Relaxed structures: Mg3WRh4

Films of Mg3WRh4 with (100) faces were cut to different thicknesses. Each has the bulk's composition, and bare surfaces. Indices refer to the conventional cell of the ordered crystal (I4/mmm). On the cubic axes of the simpler crystal in which Mg and W aren't told apart, (100) is of the type {110}. The in-plane lattice was held at the bulk's, and all atoms relaxed.

Mg3WRh4 (I4/mmm), relaxed in PBEsol:
{"group": "I4/mmm", "cell": {"a": 4.34, "c": 12.369}, "sites": [["Mg", "2a", 0, 0, 0], ["Mg", "4e", 0, 0, 0.2475], ["Rh", "8g", 0, 0.5, 0.1195], ["W", "2b", 0, 0, 0.5]]}

The (100) surface of Mg3WRh4 (I4/mmm), 4.3 Å film, relaxed in r2SCAN:
16
Lattice="12.3998 0 0 0 4.357 0 0 0 15.1702" pbc="T T F"
Mg 6.2 2.178 5.803
Mg 2.843 2.178 6.218
Mg 9.557 2.178 6.218
Rh 4.426 0 6.381
Rh 7.974 0 6.381
Rh 1.407 0 7.027
Rh 10.993 0 7.027
W 0 2.178 7.206
W 6.2 0 7.965
Rh 4.793 2.178 8.143
Rh 7.606 2.178 8.143
Rh 1.774 2.178 8.789
Rh 10.626 2.178 8.789
Mg 3.357 0 8.952
Mg 9.043 0 8.952
Mg 0 0 9.367

The (100) surface of Mg3WRh4 (I4/mmm), 4.3 Å film, relaxed in PBEsol:
16
Lattice="12.3688 0 0 0 4.3404 0 0 0 15.1702" pbc="T T F"
Mg 6.184 2.17 5.791
Mg 2.799 2.17 6.164
Mg 9.57 2.17 6.164
Rh 4.354 0 6.412
Rh 8.015 0 6.412
Rh 1.407 0 7.052
Rh 10.962 0 7.052
W 0 2.17 7.238
W 6.184 0 7.932
Rh 4.778 2.17 8.118
Rh 7.591 2.17 8.118
Rh 1.831 2.17 8.758
Rh 10.538 2.17 8.758
Mg 3.386 0 9.007
Mg 8.983 0 9.007
Mg 0 0 9.379

The (100) surface of Mg3WRh4 (I4/mmm), 6.5 Å film, relaxed in r2SCAN:
24
Lattice="12.3998 0 0 0 4.357 0 0 0 17.3405" pbc="T T F"
Mg 3.105 2.178 6.26
Mg 6.2 2.178 6.303
Mg 9.295 2.178 6.26
Rh 1.412 0 6.559
Rh 10.988 0 6.559
Rh 4.701 0 6.668
Rh 7.699 0 6.668
W 0 2.178 6.729
Mg 0 0 8.67
Mg 3.067 0 8.67
W 6.2 0 8.67
Mg 9.332 0 8.67
Rh 1.584 2.178 8.67
Rh 4.717 2.178 8.67
Rh 7.682 2.178 8.67
Rh 10.816 2.178 8.67
W 0 2.178 10.612
Rh 4.701 0 10.673
Rh 7.699 0 10.673
Rh 1.412 0 10.781
Rh 10.988 0 10.781
Mg 6.2 2.178 11.038
Mg 3.105 2.178 11.08
Mg 9.295 2.178 11.08

The (100) surface of Mg3WRh4 (I4/mmm), 6.5 Å film, relaxed in PBEsol:
24
Lattice="12.3688 0 0 0 4.3404 0 0 0 17.3405" pbc="T T F"
Mg 3.096 2.17 6.246
Mg 9.273 2.17 6.246
Mg 6.184 2.17 6.287
Rh 1.407 0 6.563
Rh 10.962 0 6.563
Rh 4.69 0 6.68
Rh 7.679 0 6.68
W 0 2.17 6.752
Mg 0 0 8.67
Mg 3.061 0 8.67
W 6.184 0 8.67
Mg 9.307 0 8.67
Rh 1.596 2.17 8.67
Rh 4.706 2.17 8.67
Rh 7.663 2.17 8.67
Rh 10.773 2.17 8.67
W 0 2.17 10.588
Rh 4.69 0 10.661
Rh 7.679 0 10.661
Rh 1.407 0 10.778
Rh 10.962 0 10.778
Mg 3.096 2.17 11.095
Mg 6.184 2.17 11.054
Mg 9.273 2.17 11.095

The (100) surface of Mg3WRh4 (I4/mmm), 8.7 Å film, relaxed in r2SCAN:
32
Lattice="12.3998 0 0 0 4.357 0 0 0 19.5107" pbc="T T F"
Mg 3.006 2.178 6.233
Mg 6.2 2.178 6.162
Mg 9.394 2.178 6.233
Rh 1.408 0 6.645
Rh 4.623 0 6.606
Rh 7.777 0 6.606
Rh 10.992 0 6.645
W 0 2.178 6.747
W 6.2 0 8.457
Rh 4.694 2.178 8.531
Rh 7.706 2.178 8.531
Mg 3.029 0 8.692
Mg 9.371 0 8.692
Rh 1.5 2.178 8.719
Rh 10.9 2.178 8.719
Mg 0 0 8.858
Mg 6.2 2.178 10.652
Rh 4.7 0 10.792
Rh 7.7 0 10.792
Mg 3.171 2.178 10.819
Mg 9.229 2.178 10.819
Rh 1.506 0 10.98
Rh 10.894 0 10.98
W 0 2.178 11.054
W 6.2 0 12.763
Rh 1.577 2.178 12.905
Rh 4.792 2.178 12.865
Rh 7.608 2.178 12.865
Rh 10.823 2.178 12.905
Mg 0 0 13.348
Mg 3.194 0 13.278
Mg 9.206 0 13.278

The (100) surface of Mg3WRh4 (I4/mmm), 8.7 Å film, relaxed in PBEsol:
32
Lattice="12.3688 0 0 0 4.3404 0 0 0 19.5107" pbc="T T F"
Mg 2.994 2.17 6.216
Mg 6.184 2.17 6.164
Mg 9.374 2.17 6.216
Rh 4.604 0 6.627
Rh 7.764 0 6.627
Rh 1.404 0 6.654
Rh 10.964 0 6.654
W 0 2.17 6.759
W 6.184 0 8.47
Rh 4.68 2.17 8.529
Rh 7.689 2.17 8.529
Mg 3.02 0 8.7
Mg 9.348 0 8.7
Rh 1.497 2.17 8.722
Rh 10.872 2.17 8.722
Mg 0 0 8.863
Mg 6.184 2.17 10.647
Rh 4.687 0 10.788
Rh 7.682 0 10.788
Mg 3.164 2.17 10.81
Mg 9.205 2.17 10.81
Rh 1.505 0 10.981
Rh 10.864 0 10.981
W 0 2.17 11.041
W 6.184 0 12.751
Rh 1.58 2.17 12.884
Rh 4.78 2.17 12.857
Rh 7.589 2.17 12.857
Rh 10.789 2.17 12.884
Mg 0 0 13.347
Mg 3.19 0 13.294
Mg 9.179 0 13.294

The (100) surface of Mg3WRh4 (I4/mmm), 10.9 Å film, relaxed in r2SCAN:
40
Lattice="12.3998 0 0 0 4.357 0 0 0 21.681" pbc="T T F"
Mg 3.051 2.178 6.249
Mg 6.2 2.178 6.214
Mg 9.349 2.178 6.249
Rh 1.421 0 6.595
Rh 4.671 0 6.642
Rh 7.729 0 6.642
Rh 10.979 0 6.595
W 0 2.178 6.711
W 6.2 0 8.567
Rh 4.724 2.178 8.599
Rh 7.676 2.178 8.599
Mg 0 0 8.733
Mg 3.075 0 8.681
Mg 9.324 0 8.681
Rh 1.524 2.178 8.689
Rh 10.876 2.178 8.689
Rh 1.5 0 10.84
Rh 4.742 0 10.84
Rh 7.658 0 10.84
Rh 10.9 0 10.84
W 0 2.178 10.84
Mg 3.205 2.178 10.84
Mg 6.2 2.178 10.84
Mg 9.195 2.178 10.84
Mg 0 0 12.948
Mg 3.075 0 13
Mg 9.324 0 13
Rh 1.524 2.178 12.992
Rh 10.876 2.178 12.992
W 6.2 0 13.114
Rh 4.724 2.178 13.082
Rh 7.676 2.178 13.082
Rh 4.671 0 15.038
Rh 7.729 0 15.038
W 0 2.178 14.97
Rh 1.421 0 15.086
Rh 10.979 0 15.086
Mg 3.051 2.178 15.432
Mg 9.349 2.178 15.432
Mg 6.2 2.178 15.467

The (100) surface of Mg3WRh4 (I4/mmm), 10.9 Å film, relaxed in PBEsol:
40
Lattice="12.3688 0 0 0 4.3404 0 0 0 21.681" pbc="T T F"
Mg 3.039 2.17 6.24
Mg 6.184 2.17 6.213
Mg 9.33 2.17 6.24
Rh 1.416 0 6.609
Rh 10.953 0 6.609
Rh 4.657 0 6.663
Rh 7.712 0 6.663
W 0 2.17 6.737
W 6.184 0 8.582
Rh 4.712 2.17 8.599
Rh 7.657 2.17 8.599
Mg 0 0 8.745
Mg 3.07 0 8.691
Mg 9.299 0 8.691
Rh 1.527 2.17 8.699
Rh 10.842 2.17 8.699
Rh 1.5 0 10.84
Rh 4.734 0 10.84
Rh 7.635 0 10.84
Rh 10.869 0 10.84
W 0 2.17 10.84
Mg 3.198 2.17 10.84
Mg 6.184 2.17 10.84
Mg 9.171 2.17 10.84
Mg 0 0 12.936
Mg 3.07 0 12.99
Mg 9.299 0 12.99
Rh 1.527 2.17 12.982
Rh 10.842 2.17 12.982
W 6.184 0 13.099
Rh 4.712 2.17 13.082
Rh 7.657 2.17 13.082
W 0 2.17 14.944
Rh 4.657 0 15.018
Rh 7.712 0 15.018
Rh 1.416 0 15.072
Rh 10.953 0 15.072
Mg 3.039 2.17 15.441
Mg 9.33 2.17 15.441
Mg 6.184 2.17 15.468
